Relaxed crystal structures

MoBO3 (R-3c), relaxed in PBEsol:
{"group": "R-3c", "cell": {"a": 4.768, "c": 14.923}, "sites": [["Mo", "6b", 0, 0, 0], ["B", "6a", 0, 0, 0.25], ["O", "18e", 0.2899, 0, 0.25]]}

AlMo(BO3)2 (R-3), relaxed in HSE06:
{"group": "R-3", "cell": {"a": 4.604, "c": 14.537}, "sites": [["Mo", "3a", 0, 0, 0], ["Al", "3b", 0, 0, 0.5], ["B", "6c", 0, 0, 0.243], ["O", "18f", 0.286, -0.0231, 0.2443]]}

MgBeMo3O8 (P3m1), relaxed in HSE06:
{"group": "P3m1", "cell": {"a": 5.703, "c": 4.709}, "sites": [["Mo", "3d", 0.1445, 0.8555, 0.5], ["Be", "1b", "1/3", "2/3", 0.9277], ["Mg", "1c", "2/3", "1/3", 0.9821], ["O", "1a", 0, 0, 0.7958], ["O", "1b", "1/3", "2/3", 0.2687], ["O", "3d", 0.4818, 0.5182, 0.7573], ["O", "3d", 0.8301, 0.1699, 0.2649]]}

ScMo(BO3)2 (R-3), relaxed in HSE06:
{"group": "R-3", "cell": {"a": 4.761, "c": 15.283}, "sites": [["Mo", "3a", 0, 0, 0], ["Sc", "3b", 0, 0, 0.5], ["B", "6c", 0, 0, 0.2508], ["O", "18f", 0.2879, -0.0013, 0.2501]]}

MoBO3 (P63/mmc), relaxed in HSE06:
{"group": "P6_3/mmc", "cell": {"a": 5.072, "c": 5.615}, "sites": [["Mo", "2a", 0, 0, 0], ["B", "2c", "1/3", "2/3", 0.25], ["O", "6h", 0.1776, 0.3552, 0.25]]}

MoBO3 (P-6m2), no spin, relaxed in HSE06:
{"group": "P-6m2", "cell": {"a": 5.335, "c": 4.917}, "sites": [["Mo", "2g", 0, 0, 0.2184], ["B", "1c", "1/3", "2/3", 0], ["B", "1f", "2/3", "1/3", 0.5], ["O", "3j", 0.1884, 0.8116, 0], ["O", "3k", 0.8182, 0.1818, 0.5]]}

MoBO3 (P63/m), relaxed in HSE06:
{"group": "P6_3/m", "cell": {"a": 4.924, "c": 5.542}, "sites": [["Mo", "2b", 0, 0, 0], ["B", "2c", "1/3", "2/3", 0.25], ["O", "6h", 0.2639, 0.3599, 0.25]]}
